Relaxed point defects in Mg2CuInS4 (Pmn21)

Each is one defect in a periodic cell, named by the atoms that it adds and removes. Nearby atoms may have rearranged, and its site needn't be the most stable one. Unless it was free, the lattice is the bulk crystal's, which may come from another functional.

In in place of one S atom (Cu8In9Mg16S31, charge -1), loosely relaxed in r2SCAN:
64
Lattice="7.9411 6.8465 -6.4684 7.9411 -6.8465 -6.4684 -7.9411 6.8465 -6.4684" pbc="T T T"
S 7.99 5.745 -17.177
Mg 6.034 4.633 -16.281
Mg 9.898 4.609 -16.236
Cu 4.088 8.146 -16.232
S 3.638 8.082 -13.938
S 4.006 1.115 -13.824
S 11.921 1.175 -13.779
S 5.975 4.432 -13.802
S 9.836 4.589 -13.752
S 1.883 11.454 -13.673
S 7.957 1.012 -13.639
S 1.968 4.678 -13.627
Mg 1.957 2.269 -13.083
Mg 5.944 2.168 -12.884
Mg 9.935 2.258 -12.942
Cu 0.021 5.696 -12.851
In 4.089 5.86 -12.923
Mg 1.752 9.147 -12.89
Cu 7.859 4.956 -12.683
S 7.987 -1.162 -10.566
S 2.125 2.288 -10.638
S -1.908 2.239 -10.536
S 10.036 2.27 -10.505
S 7.956 5.512 -10.518
S 0.012 5.663 -10.536
S -1.976 9.117 -10.492
S 2.072 9.105 -10.463
S 3.977 -1.03 -10.405
S 11.984 -0.948 -10.431
S 5.87 2.245 -10.445
S 4.006 5.825 -10.43
Cu 3.912 1.19 -9.671
In 7.97 1.158 -9.694
Mg -1.967 4.491 -9.682
Mg 2.032 4.533 -9.749
In 0.028 7.955 -9.658
Mg 5.977 -2.163 -9.594
Mg 10.027 -2.111 -9.58
Mg 5.931 4.567 -9.634
Mg 9.977 4.552 -9.639
Cu -3.795 7.952 -9.639
Cu 3.953 7.986 -9.608
In 0.196 1.125 -9.421
S 3.907 1.169 -7.353
S 1.896 4.537 -7.262
S 6.043 -2.243 -7.159
S 7.811 1.035 -7.217
S -1.926 4.493 -7.192
S 6.02 4.61 -7.194
In -0.451 0.747 -6.693
Cu 7.938 5.902 -6.563
Mg 6.087 -4.647 -6.527
Mg 5.88 2.28 -6.47
In 3.972 -1.12 -6.418
Cu -0.004 5.626 -6.423
In -3.97 5.706 -6.416
In 3.923 5.718 -6.431
Mg 2.019 2.288 -6.241
Mg -2.618 2.36 -6.175
S 4 -1.074 -3.938
S 2.441 2.491 -3.851
In 0.147 1.297 -3.829
S -2.204 2.408 -3.816
S 0.054 1.121 -1.124

In in place of one S atom (Cu8In9Mg16S31, charge -3), loosely relaxed in r2SCAN:
64
Lattice="7.9411 6.8465 -6.4684 7.9411 -6.8465 -6.4684 -7.9411 6.8465 -6.4684" pbc="T T T"
S 7.996 5.694 -17.02
Mg 5.965 4.656 -16.158
Cu 3.945 7.951 -16.106
Mg 10.024 4.685 -15.999
S 11.973 1.128 -13.89
S 2.186 4.44 -13.912
S 3.983 1.213 -13.79
S 3.936 8.028 -13.814
S 6.156 4.676 -13.715
S 10.187 4.792 -13.577
S 1.83 11.258 -13.612
S 8.008 1.234 -13.536
Mg 10.053 2.434 -13.012
Mg 2.007 2.244 -12.878
Mg 5.971 2.338 -12.919
In 4.068 5.725 -12.922
Cu 8.161 5.668 -12.903
Cu -0.008 12.481 -12.876
Mg 1.937 8.976 -12.687
In -0.481 5.53 -11.222
S 3.985 -1.042 -10.554
S 7.965 -0.946 -10.587
S 5.606 2.38 -10.577
S 10.334 2.414 -10.645
S 7.771 5.663 -10.594
S 11.909 -1.045 -10.493
S -2.095 2.153 -10.521
S 3.819 5.844 -10.459
S 2.123 2.205 -10.433
S -2.142 9.253 -10.411
S 2.044 9.24 -10.286
Mg 6.02 -2.247 -10.032
Mg 9.87 -2.2 -9.871
Mg 1.808 4.565 -9.814
In 0.014 1.171 -9.717
Mg -2.596 4.41 -9.666
Mg 5.784 4.57 -9.688
Cu 3.948 8.062 -9.729
Cu 4.014 1.066 -9.582
Mg 9.652 4.457 -9.607
In -0.073 7.819 -9.6
Cu -4.015 8.177 -9.644
In 7.977 1.575 -9.429
S 6.101 -2.533 -7.665
Cu 8.076 -1.531 -7.306
S 4.108 1.114 -7.284
S -1.894 4.61 -7.303
S 1.862 4.581 -7.314
S 8.013 -5.863 -7.226
S 0.04 1.064 -7.236
S 6.026 4.541 -7.236
S 7.969 0.643 -6.597
Mg -1.954 2.269 -6.561
In -4.057 5.711 -6.57
Mg 6.015 -4.64 -6.522
Mg 2.075 2.222 -6.546
In 3.948 5.702 -6.501
Mg 6.064 2.205 -6.357
Cu 0.034 5.816 -6.444
In 4.578 -1.08 -5.981
S -2.07 2.204 -4.143
S 1.999 2.309 -4.092
S 3.525 -0.909 -3.544
In -0.009 1.122 -3.261

In in place of one S atom (Cu8In9Mg16S31, charge +2, atomic moments summing to 0.7 μB), relaxed in r2SCAN:
64
Lattice="7.9411 6.8465 -6.4684 7.9411 -6.8465 -6.4684 -7.9411 6.8465 -6.4684" pbc="T T T"
S 7.947 5.726 -17.056
Mg 9.859 4.568 -16.134
Mg 5.969 4.668 -16.146
Cu 3.981 8.051 -16.135
Mg 1.982 2.243 -14.232
S 11.936 1.138 -13.836
S 3.93 8.003 -13.825
S 7.975 1.025 -13.703
S 4.038 1.135 -13.726
S 1.85 4.6 -13.745
S 6.03 4.587 -13.701
S 9.823 4.566 -13.689
S 1.883 11.415 -13.699
In 3.947 5.698 -12.971
Mg 9.953 2.24 -12.948
Mg 6.06 2.285 -12.942
Cu 7.934 5.687 -12.926
Mg 1.962 9.097 -12.903
Cu 0.01 12.535 -12.874
In 2.773 2.265 -11.035
S 7.847 -1.146 -10.6
S 7.9 5.618 -10.619
S -0.073 5.717 -10.616
S -2.069 2.252 -10.462
S 5.931 2.264 -10.467
S 10.028 2.266 -10.487
S 3.946 5.719 -10.459
S 2.019 9.089 -10.454
S -2.153 9.182 -10.451
S 3.915 -1.068 -10.443
S 11.903 -1.016 -10.4
Mg 9.869 -2.132 -9.76
Mg 5.907 -2.299 -9.669
In 0.123 1.239 -9.696
Mg -2.028 4.557 -9.693
Mg 9.903 4.577 -9.679
Cu 3.886 7.924 -9.672
In -0.104 8.044 -9.713
In 8.02 1.118 -9.644
Mg 5.942 4.578 -9.633
Cu -3.953 7.983 -9.629
Cu 4.464 0.875 -9.459
Mg 1.882 5.181 -9.396
S 7.925 -5.825 -7.261
S 3.952 1.158 -7.294
S 6.008 -2.273 -7.23
S 0.001 1.039 -7.162
S 7.918 1.05 -7.181
S -1.88 4.565 -7.243
S 6.055 4.585 -7.209
S 1.924 4.556 -7.106
Cu 7.889 -1.159 -6.469
Mg -2.003 2.232 -6.508
In -3.968 5.614 -6.477
Mg 5.975 -4.591 -6.432
In 3.94 -1.18 -6.414
Mg 1.945 2.219 -6.37
Mg 5.954 2.28 -6.428
Cu -0.015 5.693 -6.436
In 4.024 5.728 -6.388
S -2.213 2.253 -4.052
S 3.937 -1.041 -3.936
S 1.965 2.261 -3.844
In -0.239 1.038 -3.282

In in place of one S atom (Cu8In9Mg16S31, charge -2, atomic moments summing to 0.5 μB), loosely relaxed in r2SCAN:
64
Lattice="7.9411 6.8465 -6.4684 7.9411 -6.8465 -6.4684 -7.9411 6.8465 -6.4684" pbc="T T T"
S 7.955 5.778 -17.158
Mg 6.052 4.574 -16.255
Mg 9.878 4.644 -16.216
S 3.647 8.277 -13.96
S 11.902 1.105 -13.801
S 3.942 1.154 -13.805
S 6.206 4.255 -13.844
S 10.034 4.459 -13.764
S 1.838 11.508 -13.663
S 7.944 0.94 -13.643
S 2.275 4.774 -13.555
Mg 9.92 2.179 -12.953
Mg 1.943 2.392 -13.033
Mg 5.944 2.111 -12.866
Cu 0.245 5.659 -12.901
In 4.72 6.175 -12.89
Mg 1.745 9.189 -12.883
Cu 8.09 4.95 -12.715
S -2.071 2.302 -10.635
S 1.984 2.264 -10.568
S 0.014 5.663 -10.566
S 8.012 -1.193 -10.539
S 9.968 2.246 -10.525
S 7.963 5.467 -10.49
S -2.064 9.075 -10.515
S 3.962 -1.014 -10.417
S 11.993 -0.997 -10.414
S 5.816 2.211 -10.421
S 4.043 5.805 -10.426
S 1.982 9.128 -10.449
Cu 11.95 1.266 -9.762
Mg 2.052 4.554 -9.788
In 7.928 1.134 -9.679
Cu 3.824 1.201 -9.67
Mg -1.973 4.524 -9.698
In -0.044 7.947 -9.655
Mg 5.961 -2.159 -9.616
Mg 5.929 4.541 -9.616
Mg 9.983 4.522 -9.627
Cu -3.923 7.987 -9.627
Cu 3.85 7.961 -9.636
Mg 10.047 -2.141 -9.483
In -0.07 1.191 -9.425
S 7.974 -5.675 -7.563
S 3.851 1.158 -7.341
S 1.914 4.499 -7.277
S 6.152 -2.195 -7.186
S 7.815 1.031 -7.205
S -1.928 4.606 -7.217
S 6.043 4.584 -7.175
In -0.419 0.603 -6.683
Mg 6.022 -4.606 -6.606
Mg 5.853 2.252 -6.487
Cu 7.916 5.955 -6.535
In 4.047 -1.137 -6.413
Cu 0.047 5.583 -6.394
In -4.008 5.738 -6.431
In 3.938 5.668 -6.415
Mg 1.916 2.251 -6.265
Mg -2.463 2.423 -6.268
S 3.985 -1.059 -3.934
S 2.263 2.44 -3.871
In -0.014 1.237 -3.782
S -2.316 2.424 -3.838

In in place of one Cu atom (Cu7In9Mg16S32, charge +2), relaxed in r2SCAN:
64
Lattice="7.9411 6.8465 -6.4684 7.9411 -6.8465 -6.4684 -7.9411 6.8465 -6.4684" pbc="T T T"
S 7.944 5.663 -17.078
Mg 5.954 4.593 -16.188
Mg 9.933 4.593 -16.188
Cu 3.982 7.996 -16.158
S 3.992 1.17 -13.845
S 11.896 1.169 -13.845
S 2.027 4.52 -13.765
S 3.974 8.025 -13.85
S 7.944 1.049 -13.651
S 6.066 4.57 -13.736
S 9.821 4.57 -13.735
S 1.898 11.458 -13.718
Mg 2 2.151 -12.908
Mg 5.954 2.267 -12.925
Mg 9.934 2.266 -12.925
Cu 7.944 5.693 -12.918
In 4.11 5.776 -12.89
Mg 2.064 9.186 -12.907
Cu 0.002 12.555 -12.91
S 7.943 -1.179 -10.567
S 7.944 5.666 -10.614
S 3.964 -1.043 -10.455
S 11.923 -1.043 -10.455
S -2.056 2.246 -10.481
S 2.061 2.247 -10.48
S 5.847 2.274 -10.474
S 10.04 2.273 -10.474
S 0.002 5.682 -10.466
S -2.086 9.099 -10.473
S 2.09 9.099 -10.473
S 3.969 5.791 -10.436
Mg 5.922 -2.295 -9.819
Mg 9.965 -2.294 -9.819
In 7.943 1.166 -9.847
In 0.003 1.097 -9.682
Cu 3.964 1.149 -9.689
Mg 5.969 4.598 -9.693
Mg 9.918 4.597 -9.693
Cu -3.976 7.991 -9.675
Cu 3.979 7.991 -9.675
Mg -2.059 4.519 -9.642
Mg 2.063 4.52 -9.642
In 0.002 8.105 -9.633
S 3.973 1.178 -7.381
S 5.919 -2.327 -7.297
S 7.944 1.195 -7.263
S 7.944 -5.792 -7.233
S 0.002 1.042 -7.211
S -1.893 4.588 -7.221
S 1.896 4.589 -7.221
S 6.047 4.611 -7.249
In 7.944 -1.154 -6.482
Mg -1.965 2.261 -6.476
Mg 1.97 2.261 -6.477
In -3.968 5.725 -6.466
In 3.972 5.725 -6.466
Mg 5.947 -4.697 -6.44
In 3.836 -1.072 -6.421
Mg 5.882 2.339 -6.438
Cu 0.002 5.691 -6.431
S 3.977 -1.055 -3.967
S -2.075 2.23 -4.029
S 2.08 2.23 -4.03
In 0.003 1.115 -3.249

In in place of one Cu atom (Cu7In9Mg16S32, charge +1, atomic moments summing to 0.7 μB), relaxed in r2SCAN:
64
Lattice="7.9411 6.8465 -6.4684 7.9411 -6.8465 -6.4684 -7.9411 6.8465 -6.4684" pbc="T T T"
S 7.944 5.671 -17.083
Mg 5.956 4.591 -16.183
Mg 9.931 4.59 -16.183
Cu 3.98 8 -16.146
S 4.007 1.148 -13.855
S 11.88 1.149 -13.855
S 2.186 4.433 -13.816
S 3.97 8.013 -13.836
S 6.109 4.584 -13.737
S 9.778 4.585 -13.737
S 1.909 11.475 -13.712
S 7.943 1.058 -13.621
Mg 2.033 2.156 -12.908
Mg 5.95 2.282 -12.939
Mg 9.937 2.283 -12.94
In 4.112 5.738 -12.909
Cu 7.943 5.714 -12.893
Mg 2.051 9.192 -12.911
Cu 0.002 12.571 -12.916
S 7.944 5.669 -10.595
S 7.943 -1.169 -10.533
S 3.952 -1.035 -10.464
S 11.935 -1.034 -10.465
S -2.059 2.257 -10.473
S 2.064 2.258 -10.472
S 5.839 2.277 -10.495
S 10.048 2.278 -10.496
S -2.072 9.103 -10.47
S 2.077 9.102 -10.47
S 0.002 5.683 -10.391
S 3.974 5.787 -10.445
Mg 5.901 -2.298 -9.808
Mg 9.986 -2.298 -9.808
In 7.944 1.193 -9.811
In 0.002 1.107 -9.691
Cu 3.966 1.153 -9.677
Mg 5.962 4.59 -9.686
Mg 9.925 4.589 -9.686
Cu -3.971 7.99 -9.688
Cu 3.977 7.99 -9.688
Mg -2.038 4.546 -9.635
Mg 2.043 4.547 -9.634
In 0.003 8.055 -9.619
S 3.976 1.166 -7.367
S 5.759 -2.414 -7.347
S 7.944 1.327 -7.3
S 7.945 -5.77 -7.216
S 0.002 1.047 -7.217
S -1.888 4.575 -7.203
S 1.891 4.575 -7.202
S 6.036 4.629 -7.244
In 7.942 -1.186 -6.558
Mg -1.972 2.249 -6.479
Mg 1.977 2.249 -6.479
In -3.956 5.72 -6.467
In 3.96 5.723 -6.468
Mg 5.914 -4.692 -6.44
In 3.834 -1.109 -6.44
Mg 5.895 2.345 -6.444
Cu 0.002 5.692 -6.407
S 3.972 -1.06 -3.976
S -2.071 2.221 -4.039
S 2.077 2.222 -4.039
In 0.003 1.124 -3.233

In in place of one Mg atom (Cu8In9Mg15S32, charge +1), loosely relaxed in r2SCAN:
64
Lattice="7.9411 6.8465 -6.4684 7.9411 -6.8465 -6.4684 -7.9411 6.8465 -6.4684" pbc="T T T"
S 7.947 5.67 -17.07
Mg 5.951 4.573 -16.185
Mg 9.93 4.57 -16.161
Cu 3.967 8 -16.157
S 3.988 1.157 -13.858
S 11.917 1.167 -13.841
S 3.969 8.028 -13.844
S 7.942 1.051 -13.691
S 1.888 4.627 -13.723
S 6.043 4.59 -13.73
S 9.839 4.586 -13.714
S 1.894 11.438 -13.729
In 1.985 2.279 -12.94
Mg 5.996 2.285 -12.927
Mg 9.926 2.26 -12.945
Cu -0.025 5.721 -12.913
Cu 7.944 5.692 -12.918
In 4.019 5.752 -12.917
Mg 1.978 9.115 -12.936
Cu -0.003 12.513 -12.911
S 7.932 -1.171 -10.601
S 0.002 5.67 -10.606
S 7.938 5.664 -10.605
S -2.07 2.262 -10.482
S 2.077 2.252 -10.459
S 5.866 2.26 -10.488
S 10.013 2.252 -10.492
S -2.069 9.1 -10.488
S 2.074 9.103 -10.487
S 3.963 -1.053 -10.449
S 11.915 -1.052 -10.447
S 3.973 5.788 -10.448
Mg 5.949 -2.264 -9.702
Mg 9.927 -2.255 -9.749
In -0.045 1.097 -9.672
Cu 3.991 1.14 -9.673
In 7.944 1.13 -9.705
Mg -1.989 4.587 -9.705
Mg 1.985 4.62 -9.681
Mg 5.952 4.576 -9.696
Mg 9.934 4.571 -9.717
In 0.006 7.977 -9.705
Cu 3.966 7.994 -9.683
S 3.971 1.172 -7.369
S 6.041 -2.259 -7.251
S -1.891 4.597 -7.254
S 7.93 -5.811 -7.223
S 0.001 1.058 -7.202
S 7.946 1.057 -7.221
S 1.9 4.584 -7.24
S 6.043 4.59 -7.247
Mg 5.929 -4.563 -6.459
In 3.965 -1.13 -6.467
Mg -1.984 2.278 -6.472
Mg 1.99 2.266 -6.464
Mg 5.964 2.265 -6.473
In -3.971 5.662 -6.451
In 3.972 5.72 -6.461
Cu 0.005 5.699 -6.444
S 3.97 -1.057 -3.983
S -2.08 2.26 -4.017
S 2.074 2.259 -4.001
In -0.01 1.124 -3.293
Cu 3.972 1.148 -3.249

In in place of one Mg atom (Cu8In9Mg15S32, charge -1), relaxed in r2SCAN:
64
Lattice="7.9411 6.8465 -6.4684 7.9411 -6.8465 -6.4684 -7.9411 6.8465 -6.4684" pbc="T T T"
S 7.903 5.653 -17.077
Mg 5.928 4.562 -16.166
Mg 9.899 4.573 -16.191
Cu 3.951 7.983 -16.087
S 1.658 5.038 -14.077
S 11.979 1.232 -13.819
S 3.994 7.946 -13.781
S 7.966 1.08 -13.711
S 6.041 4.569 -13.731
S 9.816 4.567 -13.732
S 1.894 11.384 -13.693
Mg 5.92 2.235 -12.975
In 3.83 5.529 -12.963
Mg 2.004 9.053 -12.951
Mg 9.95 2.26 -12.93
Cu 0.051 12.672 -12.939
Cu 7.922 5.613 -12.845
In 2.579 2.699 -12.724
S 7.818 -1.139 -10.705
S -0.018 5.672 -10.615
S 3.95 -1.082 -10.464
S 11.929 -1.043 -10.491
S -2.1 2.224 -10.486
S 9.987 2.218 -10.474
S 5.834 2.261 -10.511
S 7.947 5.675 -10.535
S -2.072 9.11 -10.515
S 2.074 9.097 -10.49
S 3.919 5.811 -10.448
S 1.956 2.196 -10.121
Mg 9.869 -2.212 -9.939
Mg 5.928 -2.276 -9.685
Cu 3.973 1.127 -9.675
In 7.895 1.111 -9.694
Mg -1.99 4.539 -9.705
Mg 9.913 4.529 -9.672
Mg 1.963 4.584 -9.652
Mg 5.905 4.594 -9.744
In -0.007 7.979 -9.721
Cu 3.973 7.996 -9.666
In -0.12 1.049 -9.576
S -3.778 7.759 -7.551
S 3.997 1.145 -7.344
S -1.855 4.444 -7.26
S 6.074 4.672 -7.287
S 6.012 -2.267 -7.243
S 7.87 1.18 -7.22
S 1.921 4.635 -7.203
S 8.197 -5.656 -7.132
S -0.041 0.97 -7.102
Mg 1.962 2.251 -6.578
Mg 6.099 -4.598 -6.462
In 3.944 -1.165 -6.473
Mg 5.921 2.366 -6.482
In -3.925 5.589 -6.483
Cu -0.051 5.724 -6.531
In 4.011 5.774 -6.491
Cu 7.808 -1.03 -6.447
Mg -1.999 2.171 -6.37
S 2.095 2.265 -4.102
S 3.949 -1.138 -4.007
S -2.02 2.233 -3.926
Cu 3.967 1.105 -3.349
In 0.095 1.142 -3.137

Mg in place of one In atom (Cu20In19Mg41S80, charge -1), relaxed in r2SCAN:
160
Lattice="-15.8822 0 0 -7.9411 -6.8465 12.9368 -7.9411 13.6931 6.4684" pbc="T T T"
S -7.941 -1.174 2.343
S -15.883 -1.149 2.352
S -11.911 -1.057 2.495
S -3.972 -1.056 2.495
S -17.915 2.248 2.47
S -13.85 2.248 2.47
S -10.018 2.253 2.459
S -5.865 2.253 2.459
Mg -15.882 1.114 3.241
In -7.942 1.135 3.236
Cu -11.953 1.169 3.244
Cu -3.929 1.171 3.242
Mg -17.871 4.531 3.217
Mg -13.894 4.53 3.217
Mg -9.939 4.576 3.23
Mg -5.944 4.576 3.23
S -19.856 1.177 5.57
S -11.909 1.177 5.57
S -19.856 8.025 5.575
S -11.907 8.026 5.574
S -17.781 -2.264 5.694
S -13.984 -2.265 5.693
S -9.841 -2.258 5.69
S -6.041 -2.258 5.691
S -15.882 1.058 5.691
S -7.941 1.057 5.725
S -17.784 4.594 5.685
S -13.982 4.594 5.685
S -9.839 4.59 5.688
S -6.045 4.59 5.688
S -15.881 7.911 5.726
S -7.941 7.906 5.726
S -21.925 11.435 5.681
S -17.787 11.441 5.692
S -13.978 11.442 5.692
S -9.841 11.435 5.681
Mg -17.823 2.244 6.434
Mg -13.941 2.244 6.434
Cu -7.941 -1.153 6.491
In -19.843 -1.122 6.465
Cu -15.879 -1.125 6.477
In -11.921 -1.123 6.465
Mg -9.927 2.264 6.467
Mg -5.955 2.264 6.467
In -19.848 5.715 6.465
Cu -15.883 5.695 6.485
In -11.917 5.716 6.465
Cu -7.942 5.697 6.492
Mg -21.843 9.122 6.479
Mg -17.866 9.119 6.468
Mg -13.898 9.119 6.468
Mg -9.921 9.123 6.479
Cu -15.882 12.54 6.493
Cu -7.942 12.525 6.522
In -19.864 12.573 6.484
In -11.901 12.573 6.485
S -15.882 -1.184 8.805
S -7.941 -1.176 8.809
S -15.882 5.674 8.805
S -7.941 5.683 8.81
S -17.956 -4.589 8.925
S -13.81 -4.589 8.925
S -10.011 -4.59 8.917
S -5.872 -4.59 8.916
S -21.753 2.263 8.926
S -17.96 2.258 8.909
S -13.804 2.258 8.909
S -10.011 2.262 8.926
S -21.744 9.113 8.931
S -17.955 9.106 8.923
S -13.81 9.106 8.923
S -10.021 9.113 8.931
S -19.854 -1.055 8.956
S -11.911 -1.055 8.956
S -19.852 5.793 8.955
S -11.913 5.793 8.955
Mg -21.83 -2.271 9.705
Mg -17.872 -2.263 9.705
Mg -13.892 -2.263 9.706
Mg -9.934 -2.27 9.705
In -15.882 1.13 9.674
In -7.941 1.128 9.706
Cu -19.851 1.156 9.724
Cu -11.913 1.155 9.724
Mg -21.834 4.586 9.702
Mg -17.873 4.572 9.692
Mg -13.891 4.572 9.693
Mg -9.93 4.586 9.701
In -23.824 7.995 9.702
Cu -19.853 8 9.725
In -15.882 7.977 9.704
Cu -11.912 8.001 9.725
Mg -17.877 11.431 9.705
Mg -13.888 11.432 9.706
Mg -21.877 11.462 9.692
Mg -9.888 11.463 9.693
S -19.862 -5.669 12.04
S -11.901 -5.67 12.04
S -19.855 1.166 12.042
S -11.909 1.166 12.042
S -19.851 8.016 12.041
S -11.913 8.016 12.041
S -15.882 -5.789 12.196
S -7.941 -5.801 12.19
S -21.926 -2.267 12.154
S -17.785 -2.261 12.162
S -13.979 -2.261 12.162
S -9.838 -2.266 12.154
S -23.822 1.054 12.192
S -15.881 1.053 12.171
S -25.721 4.584 12.156
S -21.926 4.585 12.158
S -17.781 4.583 12.15
S -13.983 4.583 12.151
S -23.823 7.9 12.191
S -15.882 7.899 12.187
Mg -17.873 -4.585 12.945
Mg -13.89 -4.585 12.945
Mg -25.805 2.261 12.941
Mg -21.84 2.261 12.941
Mg -17.86 2.257 12.927
Mg -13.903 2.258 12.928
In -19.85 5.713 12.94
In -11.913 5.713 12.94
Mg -25.805 9.117 12.937
Mg -21.842 9.117 12.937
Mg -17.861 9.115 12.936
Mg -13.903 9.115 12.936
Mg -21.852 -4.589 13
Mg -9.911 -4.588 13
Cu -23.823 -1.158 12.963
Cu -15.882 -1.151 12.955
In -19.862 -1.139 12.95
In -11.903 -1.139 12.95
Cu -23.824 5.693 12.96
Cu -15.882 5.69 12.955
S -23.824 -1.171 15.278
S -15.883 -1.174 15.274
S -23.824 5.677 15.278
S -15.883 5.675 15.269
S -19.858 -1.046 15.432
S -11.908 -1.046 15.432
S -25.893 2.263 15.394
S -21.754 2.264 15.394
S -17.95 2.26 15.382
S -13.815 2.26 15.383
S -27.794 5.791 15.423
S -19.853 5.791 15.423
In -23.823 1.12 16.177
In -15.882 1.127 16.177
Cu -27.796 1.161 16.194
Cu -19.851 1.161 16.194
Mg -25.814 4.582 16.178
Mg -21.833 4.583 16.178
Mg -17.869 4.581 16.172
Mg -13.896 4.581 16.172
Cu -27.798 8.001 16.196
In -23.824 7.98 16.181
Cu -19.85 8.001 16.196
In -15.883 7.977 16.192

One Cu vacancy (Cu19In20Mg40S80, charge -1), relaxed in r2SCAN:
159
Lattice="-15.8822 0 0 -7.9411 -6.8465 12.9368 -7.9411 13.6931 6.4684" pbc="T T T"
S -15.882 -1.171 2.341
S -7.941 -1.175 2.339
S -11.91 -1.058 2.492
S -3.972 -1.058 2.492
S -17.961 2.262 2.459
S -13.804 2.262 2.459
S -10.013 2.257 2.453
S -5.869 2.257 2.453
In -15.882 1.145 3.227
In -7.941 1.131 3.24
Mg -17.842 4.609 3.216
Mg -13.923 4.609 3.217
Mg -9.939 4.583 3.232
Mg -5.944 4.583 3.231
Cu -11.913 1.154 3.258
Cu -3.97 1.154 3.258
S -19.857 1.172 5.574
S -11.907 1.172 5.574
S -19.854 8.017 5.571
S -11.91 8.017 5.571
S -17.783 -2.259 5.69
S -13.982 -2.259 5.691
S -9.839 -2.258 5.687
S -6.043 -2.258 5.687
S -7.94 1.049 5.721
S -15.882 1.054 5.718
S -17.785 4.586 5.692
S -13.981 4.585 5.693
S -9.839 4.585 5.689
S -6.045 4.584 5.688
S -15.882 7.905 5.723
S -7.94 7.901 5.729
S -21.924 11.431 5.692
S -17.779 11.43 5.69
S -13.985 11.43 5.69
S -9.841 11.432 5.692
Cu -15.882 -1.152 6.491
Cu -7.941 -1.156 6.504
In -19.855 -1.128 6.483
In -11.909 -1.128 6.483
Mg -17.863 2.266 6.466
Mg -13.901 2.266 6.466
Mg -9.917 2.263 6.479
Mg -5.964 2.263 6.48
In -19.852 5.712 6.471
Cu -15.883 5.695 6.488
In -11.914 5.712 6.471
Cu -7.942 5.691 6.493
Mg -21.839 9.11 6.469
Mg -17.858 9.106 6.462
Mg -13.906 9.106 6.461
Mg -9.924 9.11 6.469
Cu -15.882 12.539 6.491
Cu -7.941 12.542 6.491
In -19.849 12.562 6.474
In -11.916 12.562 6.474
S -15.882 -1.174 8.808
S -7.941 -1.172 8.813
S -15.882 5.67 8.809
S -7.941 5.672 8.81
S -17.955 -4.584 8.926
S -13.811 -4.584 8.926
S -10.012 -4.587 8.92
S -5.871 -4.587 8.919
S -21.759 2.255 8.921
S -17.952 2.258 8.921
S -13.813 2.258 8.921
S -10.007 2.255 8.92
S -21.753 9.107 8.924
S -17.955 9.104 8.92
S -13.81 9.104 8.92
S -10.012 9.108 8.924
S -19.85 -1.052 8.958
S -11.915 -1.051 8.958
S -19.855 5.792 8.958
S -11.909 5.793 8.959
Mg -21.833 -2.262 9.745
Mg -17.874 -2.261 9.72
Mg -13.89 -2.261 9.72
Mg -9.931 -2.262 9.744
In -15.882 1.128 9.71
Cu -19.856 1.158 9.732
Cu -11.91 1.158 9.732
Mg -21.833 4.568 9.706
Mg -17.875 4.578 9.704
Mg -13.89 4.578 9.705
Mg -9.932 4.568 9.706
In -23.823 7.974 9.708
Cu -19.853 8.002 9.726
In -15.882 7.974 9.702
Cu -11.911 8.002 9.726
Mg -21.836 11.431 9.706
Mg -17.871 11.424 9.706
Mg -13.893 11.424 9.705
Mg -9.928 11.432 9.706
In -7.942 1.12 9.765
S -19.846 -5.684 12.042
S -11.918 -5.684 12.042
S -19.848 1.173 12.048
S -11.916 1.172 12.047
S -19.848 8.025 12.043
S -11.916 8.025 12.043
S -15.882 -5.792 12.194
S -7.941 -5.791 12.202
S -21.887 -2.279 12.153
S -13.996 -2.251 12.166
S -9.877 -2.279 12.152
S -17.769 -2.25 12.166
S -23.823 1.091 12.195
S -15.882 1.061 12.196
S -25.729 4.598 12.159
S -21.918 4.598 12.159
S -17.78 4.589 12.16
S -13.984 4.589 12.16
S -23.823 7.907 12.193
S -15.882 7.902 12.187
Mg -21.831 -4.552 12.929
Mg -17.864 -4.57 12.933
Mg -13.9 -4.57 12.933
Mg -9.932 -4.552 12.929
In -19.88 -1.15 12.927
In -11.885 -1.15 12.927
Mg -25.784 2.256 12.93
Mg -21.862 2.256 12.93
Mg -17.871 2.26 12.94
Mg -13.893 2.26 12.94
In -19.852 5.719 12.943
In -11.912 5.72 12.943
Mg -25.807 9.114 12.941
Mg -21.839 9.114 12.941
Mg -17.859 9.116 12.943
Mg -13.906 9.116 12.943
Cu -15.883 -1.145 12.967
Cu -23.823 5.695 12.957
Cu -15.882 5.696 12.963
S -23.824 -1.178 15.264
S -15.883 -1.172 15.282
S -23.824 5.68 15.276
S -15.883 5.682 15.28
S -19.848 -1.055 15.424
S -11.918 -1.055 15.423
S -25.888 2.262 15.395
S -21.759 2.263 15.395
S -17.953 2.263 15.396
S -13.812 2.263 15.396
S -27.793 5.792 15.428
S -19.854 5.792 15.428
In -23.823 1.074 16.154
In -15.882 1.13 16.177
Cu -27.787 1.155 16.187
Cu -19.86 1.155 16.187
Mg -25.81 4.571 16.169
Mg -21.838 4.571 16.169
Mg -17.87 4.585 16.174
Mg -13.895 4.585 16.174
Cu -27.797 8.003 16.194
In -23.824 7.98 16.18
Cu -19.851 8.003 16.194
In -15.883 7.988 16.189
